Relaxed point defects in AgRhO2 (R-3m)

Each is one defect in a periodic cell, named by the atoms that it adds and removes. Nearby atoms may have rearranged, and its site needn't be the most stable one. Unless it was free, the lattice is the bulk crystal's, which may come from another functional.

One interstitial H atom (Ag18HO36Rh18, charge +1), loosely relaxed in r2SCAN:
73
Lattice="-3.0745 -7.1002 6.2289 -7.6862 -0.8875 -6.2289 0 -8.8753 -6.2289" pbc="T T T"
O -7.682 -10.116 -10.554
Rh -6.114 -10.668 -9.299
Rh -7.686 -7.998 -9.307
O -7.685 -11.541 -8.3
O -6.148 -8.886 -8.313
O -3.056 -8.863 -8.331
O -7.685 -6.255 -8.338
Ag -9.199 -14.151 -6.22
Ag -7.685 -11.533 -6.2
Ag -4.608 -11.521 -6.194
Ag -9.219 -8.881 -6.226
Ag -6.146 -8.876 -6.209
Ag -3.063 -8.868 -6.224
Ag -7.675 -6.227 -6.224
Ag -4.607 -6.207 -6.212
Ag -6.124 -3.567 -6.231
H -7.698 -2.123 -4.774
O -9.222 -14.21 -4.113
O -6.176 -14.18 -4.123
O -7.698 -11.532 -4.103
O -4.622 -11.525 -4.104
O -1.531 -11.529 -4.119
O -9.216 -8.868 -4.143
O -6.151 -8.865 -4.115
O -3.078 -8.88 -4.114
O -7.664 -6.19 -4.129
O -4.604 -6.195 -4.111
O -1.539 -6.224 -4.117
O -6.141 -3.542 -4.114
O -3.064 -3.547 -4.106
Rh -7.686 -15.087 -3.101
Rh -9.225 -12.431 -3.101
Rh -6.16 -12.415 -3.096
Rh -3.083 -12.413 -3.101
Rh -7.692 -9.751 -3.104
Rh -4.626 -9.754 -3.095
Rh -1.569 -9.78 -3.072
Rh -9.217 -7.08 -3.149
Rh -6.147 -7.087 -3.104
Rh -3.078 -7.101 -3.104
Rh -7.679 -4.437 -3.095
Rh -4.6 -4.429 -3.09
Rh -1.533 -4.444 -3.107
Rh -3.058 -1.766 -3.106
O -7.691 -13.316 -2.082
O -4.613 -13.31 -2.101
O -9.232 -10.644 -2.099
O -6.161 -10.639 -2.078
O -3.09 -10.63 -2.062
O -7.698 -7.97 -2.105
O -4.617 -7.98 -2.09
O -1.539 -7.997 -2.092
O -9.226 -5.319 -2.101
O -6.143 -5.316 -2.085
O -3.069 -5.327 -2.092
O -1.522 -2.659 -2.1
O -4.588 -2.638 -2.06
Ag -3.061 -15.694 -0.163
Ag -4.634 -13.271 0.006
Ag -6.151 -10.638 0.021
Ag -3.079 -10.641 0.028
Ag -7.692 -7.975 0.003
Ag -4.62 -7.982 -0.003
Ag -6.157 -5.311 0.011
Ag -3.078 -5.311 -0.005
Ag -1.553 -2.684 -0.004
O -3.072 -10.66 2.115
O -7.683 -7.991 2.115
O -4.615 -7.984 2.083
O -3.075 -5.287 2.08
Rh -3.072 -8.872 3.096
Rh -4.617 -6.194 3.079
O -3.074 -7.069 4.031
